Relaxed structures: In0.6875Ga0.3125As/In0.125Al0.8125Ga0.0625As0.4375Sb0.5625 on In0.75Al0.25As(001)

Each layer is strained to the substrate's lattice, and an alloy is one quasirandom cell.

Bulk In0.125Al0.8125Ga0.0625As0.4375Sb0.5625, strained in its (001) plane (13 Al, 7 As, 1 Ga, 2 In and 9 Sb atoms), relaxed in r2SCAN+rVV10:
32
Lattice="8.4584 0 0 0 8.4584 0 0 0 11.9864" pbc="T T T"
In 4.252 0.096 0.586
Al 8.442 0.135 0.602
Al 0.092 4.126 0.715
Al 4.123 4.136 0.696
As 2.122 4.249 2.127
Sb 6.318 4.174 2.22
Sb 2.044 8.415 2.216
Sb 6.416 0.063 2.302
Al 2.109 6.196 3.645
In 2.194 2.225 3.797
Al 6.355 6.328 3.77
Al 6.231 2.139 3.918
Sb 0.046 6.288 5.318
Sb 4.191 6.314 5.302
As 4.268 2.148 5.408
Sb 8.402 2.144 5.389
Ga 4.145 0.083 6.78
Al 4.233 4.137 6.878
Al 0.123 8.452 6.859
Al 0.001 4.215 6.961
Sb 6.333 0.03 8.294
As 2.145 0.058 8.281
As 2.123 4.188 8.256
As 6.339 4.174 8.26
Al 2.115 6.34 9.53
Al 6.345 6.203 9.63
Al 2.108 2.147 9.713
Al 6.351 2.241 9.812
As 4.197 2.253 11.088
Sb 4.202 6.227 11.098
As 0.031 2.168 11.16
Sb 0.023 6.325 11.17

A superlattice of the two layers (19 Al, 33 As, 7 Ga, 22 In and 15 Sb atoms), relaxed in r2SCAN:
96
Lattice="8.4584 0 0 0 8.4584 0 0 0 35.7383" pbc="T T T"
Ga 4.228 0.041 0.689
In 4.249 4.177 0.689
In 0.027 8.414 0.828
In 8.455 4.265 0.856
As 2.272 0.01 2.212
As 6.211 8.457 2.182
As 2.169 4.222 2.268
As 6.303 4.226 2.285
In 2.168 2.116 3.795
In 6.297 2.098 3.782
In 2.198 6.346 3.773
In 6.272 6.358 3.752
As 8.449 6.359 5.191
As 0 2.104 5.26
As 4.235 2.22 5.401
As 4.252 6.249 5.382
Ga 4.25 4.25 6.812
In 8.435 4.259 6.766
In 8.433 8.433 6.764
In 4.248 8.452 6.789
As 2.213 4.329 8.197
As 2.109 8.365 8.248
As 6.342 0.005 8.331
As 6.241 4.232 8.279
In 2.151 2.119 9.633
Ga 6.299 2.114 9.638
Ga 2.154 6.351 9.622
Ga 6.305 6.351 9.627
As 8.457 6.339 10.879
As 8.354 2.122 10.963
As 4.232 6.438 11.022
As 4.325 2.024 11.11
In 8.438 4.254 12.436
In 4.243 4.256 12.503
Ga 4.256 8.438 12.501
In 8.425 8.438 12.456
As 2.195 0 13.883
As 2.08 4.237 13.958
As 6.371 4.247 13.993
As 6.256 8.444 13.962
In 2.105 2.105 15.454
In 6.344 2.128 15.497
In 6.359 6.335 15.517
In 2.086 6.362 15.468
As 4.205 2.229 17.001
As 4.211 6.238 16.975
As 0.014 2.124 17.061
As 0.002 6.358 17.091
Al 8.443 0.027 18.376
Al 0.063 4.229 18.419
Al 4.147 4.252 18.398
In 4.241 8.45 18.359
As 2.121 4.306 19.795
Sb 6.317 4.219 19.935
Sb 6.413 0.031 20.043
Sb 2.037 8.388 19.969
In 2.192 2.258 21.441
Al 2.106 6.184 21.376
Al 6.355 6.326 21.516
Al 6.225 2.151 21.584
Sb 8.404 2.154 23.036
Sb 0.049 6.289 23.028
Sb 4.186 6.312 23.008
As 4.261 2.158 23.059
Ga 4.14 0.099 24.437
Al 0.125 0.012 24.514
Al 4.23 4.129 24.538
Al 0 4.204 24.621
Sb 6.334 0.032 25.934
As 2.142 0.063 25.925
As 2.122 4.179 25.893
As 6.337 4.163 25.893
Al 2.111 6.332 27.146
Al 6.347 6.191 27.245
Al 2.108 2.149 27.332
Al 6.353 2.242 27.432
As 4.196 2.258 28.678
Sb 4.2 6.213 28.696
As 0.035 2.179 28.758
Sb 0.023 6.306 28.774
In 4.26 0.096 30.129
Al 8.445 0.135 30.138
Al 0.103 4.115 30.313
Al 4.116 4.121 30.272
As 2.138 4.213 31.727
Sb 2.043 8.405 31.726
Sb 6.428 0.064 31.816
Sb 6.309 4.151 31.777
Al 2.126 6.214 33.165
Al 6.352 6.333 33.261
In 2.206 2.152 33.371
Al 6.227 2.105 33.454
Sb 0.039 6.31 34.76
Sb 4.21 6.416 34.787
Sb 8.385 2.13 34.911
As 4.295 2.019 34.95
